Relaxed surfaces of Ni3Ge2Si (P21/c)

Miller indices refer to the conventional cell with roughly a = 10.2 Å, b = 5.3 Å, c = 6.7 Å, beta = 120.5°. A slab's termination, or an adsorbate's site, needn't be the most stable one. Unless it was free, the lattice is the bulk crystal's, which may come from another functional.

A (100) slab (8 Ge, 12 Ni and 4 Si atoms), relaxed in r2SCAN:
24
Lattice="5.2677 0 0 0 6.6671 0 0 0 21.7265" pbc="T T F"
Ge 0.93 2.264 7.07
Ge 1.704 5.598 7.07
Ni 5.238 0.266 7.96
Ni 2.664 3.6 7.96
Ni 2.622 0.926 8.16
Ni 0.012 4.259 8.16
Si 4.299 2.279 8.855
Si 3.603 5.613 8.855
Ge 1.031 0.768 9.923
Ge 1.603 4.102 9.923
Ni 2.685 2.153 10.706
Ni 5.216 5.487 10.706
Ni 0.051 2.679 11.021
Ni 2.583 6.012 11.021
Ge 4.237 0.73 11.804
Ge 3.665 4.064 11.804
Si 1.665 2.552 12.871
Si 0.969 5.886 12.871
Ni 2.646 0.572 13.566
Ni 5.256 3.906 13.566
Ni 0.03 1.232 13.766
Ni 2.604 4.566 13.766
Ge 3.564 2.568 14.657
Ge 4.338 5.901 14.657

A (100) slab with H added as an adsorbate (16 Ge, 1 H, 24 Ni and 8 Si atoms), relaxed in r2SCAN with the first 24 atoms held:
49
Lattice="5.2677 6.6671 0 -5.2677 6.6671 0 0 0 21.7265" pbc="T T F"
Ge 0.93 2.264 5.82
Ge -3.564 5.598 5.82
Ge 1.704 5.598 5.82
Ge 0.93 8.931 5.82
Ni -0.03 0.266 6.71
Ni -2.604 3.6 6.71
Ni 2.664 3.6 6.71
Ni -0.03 6.933 6.71
Ni 0.012 4.259 6.91
Ni -2.646 7.593 6.91
Ni 2.622 7.593 6.91
Ni 0.012 10.926 6.91
Si -0.969 2.279 7.605
Si -1.665 5.613 7.605
Si 3.603 5.613 7.605
Si -0.969 8.947 7.605
Ge 1.603 4.102 8.673
Ge -4.237 7.435 8.673
Ge 1.031 7.435 8.673
Ge 1.603 10.769 8.673
Ni -0.051 5.487 9.456
Ni -2.583 8.82 9.456
Ni 2.685 8.82 9.456
Ni -0.051 12.154 9.456
Ni 0.048 2.679 9.764
Ni -2.693 6.007 9.778
Ni 2.583 6.016 9.771
Ni 0.053 9.347 9.761
Ge -1.027 7.392 10.539
Ge -1.597 10.741 10.531
Ge -1.603 4.061 10.558
Ge 4.239 7.404 10.554
Si 1.67 2.56 11.648
Si -4.318 5.88 11.625
Si 0.948 5.897 11.617
Si 1.642 9.233 11.624
Ni -0.014 3.911 12.32
Ni -2.633 7.236 12.292
Ni 2.63 7.25 12.296
Ni -0.043 10.583 12.354
Ni 0.028 1.235 12.521
Ni -2.675 4.569 12.513
Ni 2.6 4.582 12.477
Ni 0.022 7.891 12.516
Ge -1.709 2.571 13.399
Ge -0.952 5.916 13.399
Ge 4.315 5.907 13.395
Ge -1.688 9.209 13.423
H -2.177 9.249 14.88

A (100) slab with H added as an adsorbate (16 Ge, 1 H, 24 Ni and 8 Si atoms), relaxed in r2SCAN with the first 24 atoms held:
49
Lattice="5.2677 6.6671 0 -5.2677 6.6671 0 0 0 21.7265" pbc="T T F"
Ge 0.93 2.264 5.82
Ge -3.564 5.598 5.82
Ge 1.704 5.598 5.82
Ge 0.93 8.931 5.82
Ni -0.03 0.266 6.71
Ni -2.604 3.6 6.71
Ni 2.664 3.6 6.71
Ni -0.03 6.933 6.71
Ni 0.012 4.259 6.91
Ni -2.646 7.593 6.91
Ni 2.622 7.593 6.91
Ni 0.012 10.926 6.91
Si -0.969 2.279 7.605
Si -1.665 5.613 7.605
Si 3.603 5.613 7.605
Si -0.969 8.947 7.605
Ge 1.603 4.102 8.673
Ge -4.237 7.435 8.673
Ge 1.031 7.435 8.673
Ge 1.603 10.769 8.673
Ni -0.051 5.487 9.456
Ni -2.583 8.82 9.456
Ni 2.685 8.82 9.456
Ni -0.051 12.154 9.456
Ni 0.051 2.676 9.78
Ni -2.684 6.009 9.771
Ni 2.583 6.006 9.765
Ni 0.054 9.335 9.781
Ge 4.232 7.396 10.549
Ge -1.597 4.076 10.582
Ge -1.047 7.391 10.59
Ge -1.602 10.726 10.551
Si 1.674 2.52 11.627
Si -4.306 5.876 11.582
Si 0.979 5.878 11.589
Si 1.678 9.235 11.636
Ni 0.017 3.902 12.319
Ni 2.648 7.243 12.306
Ni -0.012 10.568 12.31
Ni -2.631 7.21 12.38
Ni 0.029 1.218 12.51
Ni 2.604 4.543 12.512
Ni 0.055 7.881 12.52
Ni -2.65 4.598 12.563
Ge -1.671 2.59 13.395
Ge 4.326 5.891 13.387
Ge -1.683 9.198 13.398
H -2.624 5.956 13.484
Ge -0.641 5.848 13.643

A (100) slab with O added as an adsorbate (16 Ge, 24 Ni, 1 O and 8 Si atoms), relaxed in r2SCAN with the first 24 atoms held:
49
Lattice="5.2677 6.6671 0 -5.2677 6.6671 0 0 0 21.7265" pbc="T T F"
Ge 0.93 2.264 5.82
Ge -3.564 5.598 5.82
Ge 1.704 5.598 5.82
Ge 0.93 8.931 5.82
Ni -0.03 0.266 6.71
Ni -2.604 3.6 6.71
Ni 2.664 3.6 6.71
Ni -0.03 6.933 6.71
Ni 0.012 4.259 6.91
Ni -2.646 7.593 6.91
Ni 2.622 7.593 6.91
Ni 0.012 10.926 6.91
Si -0.969 2.279 7.605
Si -1.665 5.613 7.605
Si 3.603 5.613 7.605
Si -0.969 8.947 7.605
Ge 1.603 4.102 8.673
Ge -4.237 7.435 8.673
Ge 1.031 7.435 8.673
Ge 1.603 10.769 8.673
Ni -0.051 5.487 9.456
Ni -2.583 8.82 9.456
Ni 2.685 8.82 9.456
Ni -0.051 12.154 9.456
Ni 0.047 9.343 9.748
Ni 0.033 2.684 9.75
Ni -2.684 5.997 9.768
Ni 2.583 6.013 9.78
Ge -1.029 7.392 10.541
Ge -1.574 4.073 10.626
Ge 4.229 7.403 10.603
Ge -1.597 10.736 10.552
Si 1.654 2.551 11.557
Si -4.312 5.878 11.617
Si 0.955 5.871 11.638
Si 1.664 9.201 11.593
Ni -2.642 7.249 12.264
Ni -0.022 10.554 12.3
Ni 0.007 3.939 12.446
Ni 2.617 7.24 12.396
Ni 2.575 4.529 12.503
Ni 0.015 7.892 12.507
Ni 0.052 1.16 12.57
Ni -2.698 4.538 12.56
Ge 4.286 5.845 13.375
Ge -0.999 5.928 13.385
Ge -1.726 9.211 13.388
O -0.216 2.572 13.816
Ge 3.229 9.211 13.796

A (100) slab with O added as an adsorbate (16 Ge, 24 Ni, 1 O and 8 Si atoms), relaxed in r2SCAN with the first 24 atoms held:
49
Lattice="5.2677 6.6671 0 -5.2677 6.6671 0 0 0 21.7265" pbc="T T F"
Ge 0.93 2.264 5.82
Ge -3.564 5.598 5.82
Ge 1.704 5.598 5.82
Ge 0.93 8.931 5.82
Ni -0.03 0.266 6.71
Ni -2.604 3.6 6.71
Ni 2.664 3.6 6.71
Ni -0.03 6.933 6.71
Ni 0.012 4.259 6.91
Ni -2.646 7.593 6.91
Ni 2.622 7.593 6.91
Ni 0.012 10.926 6.91
Si -0.969 2.279 7.605
Si -1.665 5.613 7.605
Si 3.603 5.613 7.605
Si -0.969 8.947 7.605
Ge 1.603 4.102 8.673
Ge -4.237 7.435 8.673
Ge 1.031 7.435 8.673
Ge 1.603 10.769 8.673
Ni -0.051 5.487 9.456
Ni -2.583 8.82 9.456
Ni 2.685 8.82 9.456
Ni -0.051 12.154 9.456
Ni -2.633 6.031 9.623
Ni 0.029 2.705 9.764
Ni 2.611 6.033 9.773
Ni 0.055 9.353 9.787
Ge -1.642 4.115 10.546
Ge -1.075 7.39 10.578
Ge 4.321 7.366 10.559
Ge -1.581 10.754 10.558
Si 0.982 5.945 11.534
Si 1.673 2.567 11.619
Si 1.67 9.325 11.613
Ni -0.005 3.976 12.255
Ni 2.632 7.345 12.275
Ni 0.023 10.689 12.301
Ni 0.04 1.29 12.503
Ni 2.551 4.569 12.501
Ni -2.597 7.32 12.464
Ni 0.057 7.947 12.465
Ni -2.611 4.607 12.583
Si -4.204 5.969 13.235
Ge -1.666 2.621 13.38
Ge -0.802 5.943 13.43
Ge -1.613 9.323 13.38
Ge 3.948 5.973 13.586
O 0.191 12.731 14.668

A (100) slab with O added as an adsorbate (16 Ge, 24 Ni, 1 O and 8 Si atoms), relaxed in r2SCAN with the first 24 atoms held:
49
Lattice="5.2677 6.6671 0 -5.2677 6.6671 0 0 0 21.7265" pbc="T T F"
Ge 0.93 2.264 5.82
Ge -3.564 5.598 5.82
Ge 1.704 5.598 5.82
Ge 0.93 8.931 5.82
Ni -0.03 0.266 6.71
Ni -2.604 3.6 6.71
Ni 2.664 3.6 6.71
Ni -0.03 6.933 6.71
Ni 0.012 4.259 6.91
Ni -2.646 7.593 6.91
Ni 2.622 7.593 6.91
Ni 0.012 10.926 6.91
Si -0.969 2.279 7.605
Si -1.665 5.613 7.605
Si 3.603 5.613 7.605
Si -0.969 8.947 7.605
Ge 1.603 4.102 8.673
Ge -4.237 7.435 8.673
Ge 1.031 7.435 8.673
Ge 1.603 10.769 8.673
Ni -0.051 5.487 9.456
Ni -2.583 8.82 9.456
Ni 2.685 8.82 9.456
Ni -0.051 12.154 9.456
Ni -2.677 6.025 9.746
Ni 0.04 9.345 9.742
Ni 0.039 2.688 9.769
Ni 2.593 6.021 9.751
Ge -1.61 10.731 10.537
Ge -1.629 4.075 10.593
Ge -1.029 7.402 10.556
Ge 4.249 7.396 10.561
Si 1.67 2.546 11.605
Si -4.284 5.889 11.634
Si 0.995 5.905 11.61
Si 1.657 9.215 11.582
Ni 0.023 3.926 12.278
Ni -2.615 7.251 12.328
Ni 2.656 7.267 12.337
Ni -0.026 10.572 12.267
Ni 0.051 1.214 12.546
Ni 2.609 4.565 12.5
Ni 0.036 7.906 12.508
Ni -2.72 4.546 12.594
Ge -0.917 5.88 13.365
Ge 4.341 5.879 13.378
Ge -1.691 9.245 13.396
Ge -1.593 2.551 13.463
O -2.607 3.584 14.392

A (100) slab (16 Ge, 24 Ni and 8 Si atoms), relaxed in r2SCAN with the first 24 atoms held:
48
Lattice="5.2677 6.6671 0 -5.2677 6.6671 0 0 0 21.7265" pbc="T T F"
Ge 0.93 2.264 5.82
Ge -3.564 5.598 5.82
Ge 1.704 5.598 5.82
Ge 0.93 8.931 5.82
Ni -0.03 0.266 6.71
Ni -2.604 3.6 6.71
Ni 2.664 3.6 6.71
Ni -0.03 6.933 6.71
Ni 0.012 4.259 6.91
Ni -2.646 7.593 6.91
Ni 2.622 7.593 6.91
Ni 0.012 10.926 6.91
Si -0.969 2.279 7.605
Si -1.665 5.613 7.605
Si 3.603 5.613 7.605
Si -0.969 8.947 7.605
Ge 1.603 4.102 8.673
Ge -4.237 7.435 8.673
Ge 1.031 7.435 8.673
Ge 1.603 10.769 8.673
Ni -0.051 5.487 9.456
Ni -2.583 8.82 9.456
Ni 2.685 8.82 9.456
Ni -0.051 12.154 9.456
Ni 0.05 2.677 9.767
Ni -2.685 6.013 9.772
Ni 2.584 6.011 9.77
Ni 0.055 9.344 9.777
Ge -1.603 4.063 10.551
Ge -1.031 7.397 10.554
Ge 4.236 7.397 10.558
Ge -1.603 10.729 10.554
Si 1.666 2.559 11.622
Si -4.302 5.894 11.62
Si 0.97 5.892 11.618
Si 1.671 9.224 11.626
Ni -0.01 3.915 12.313
Ni -2.623 7.247 12.314
Ni 2.645 7.243 12.318
Ni -0.009 10.58 12.312
Ni 0.031 1.238 12.519
Ni -2.663 4.576 12.509
Ni 2.604 4.572 12.513
Ni 0.031 7.908 12.513
Ge -1.702 2.578 13.413
Ge -0.93 5.908 13.402
Ge 4.334 5.909 13.407
Ge -1.701 9.244 13.401
